Relaxed surfaces of AuGaO2 (R-3m)

Miller indices refer to the conventional cell with roughly a = 3.0 Å, c = 18.4 Å. A slab's termination, or an adsorbate's site, needn't be the most stable one. Unless it was free, the lattice is the bulk crystal's, which may come from another functional.

A (01-12) slab (6 Au, 6 Ga and 12 O atoms), relaxed in r2SCAN+rVV10:
24
Lattice="2.9808 0 0 0 6.3341 0 0 0 27.7634" pbc="T T F"
O 0 2.891 7.055
Au 0 4.899 7.571
Ga 1.49 1.916 7.685
O 0 0.581 8.098
O 1.49 2.194 9.598
Ga 0 0.993 10.098
Au 1.49 4.19 10.144
O 1.49 6.18 10.679
O 0 1.508 12.043
Ga 1.49 0.352 12.629
Au 0 3.504 12.632
O 0 5.505 13.203
O 1.49 0.85 14.56
Au 1.49 2.852 15.131
Ga 0 6.004 15.134
O 1.49 4.848 15.721
O 0 0.175 17.084
Au 0 2.165 17.62
Ga 1.49 5.362 17.666
O 0 4.161 18.165
O 1.49 5.775 19.665
Ga 0 4.44 20.078
Au 1.49 1.457 20.193
O 1.49 3.464 20.708

A (01-12) slab (9 Au, 9 Ga and 18 O atoms), relaxed in r2SCAN+rVV10 with the first 12 atoms held:
36
Lattice="2.9808 0 0 0 6.3341 0 0 0 35.2165" pbc="T T F"
O 1.49 0.841 14.563
Au 1.49 2.827 15.124
Ga 0 5.994 15.124
O 1.49 4.813 15.685
O 0 0.139 17.047
Au 0 2.126 17.608
Ga 1.49 5.293 17.608
O 0 4.112 18.169
O 1.49 5.772 19.532
Au 1.49 1.424 20.093
Ga 0 4.591 20.093
O 1.49 3.411 20.653
O 0 2.892 7.049
Au 0 4.9 7.565
Ga 1.49 1.917 7.68
O 0 0.582 8.093
O 1.49 2.195 9.593
Ga 0 0.994 10.092
Au 1.49 4.191 10.137
O 1.49 6.181 10.673
O 0 1.507 12.039
Ga 1.49 0.352 12.624
Au 0 3.504 12.625
O 0 5.506 13.194
O 0 5.079 22.023
Au 0 0.747 22.591
Ga 1.49 3.9 22.593
O 0 2.744 23.178
O 1.49 4.404 24.543
Au 1.49 0.06 25.079
Ga 0 3.257 25.124
O 1.49 2.056 25.624
O 0 3.67 27.123
Ga 1.49 2.334 27.536
Au 0 5.685 27.652
O 0 1.359 28.167
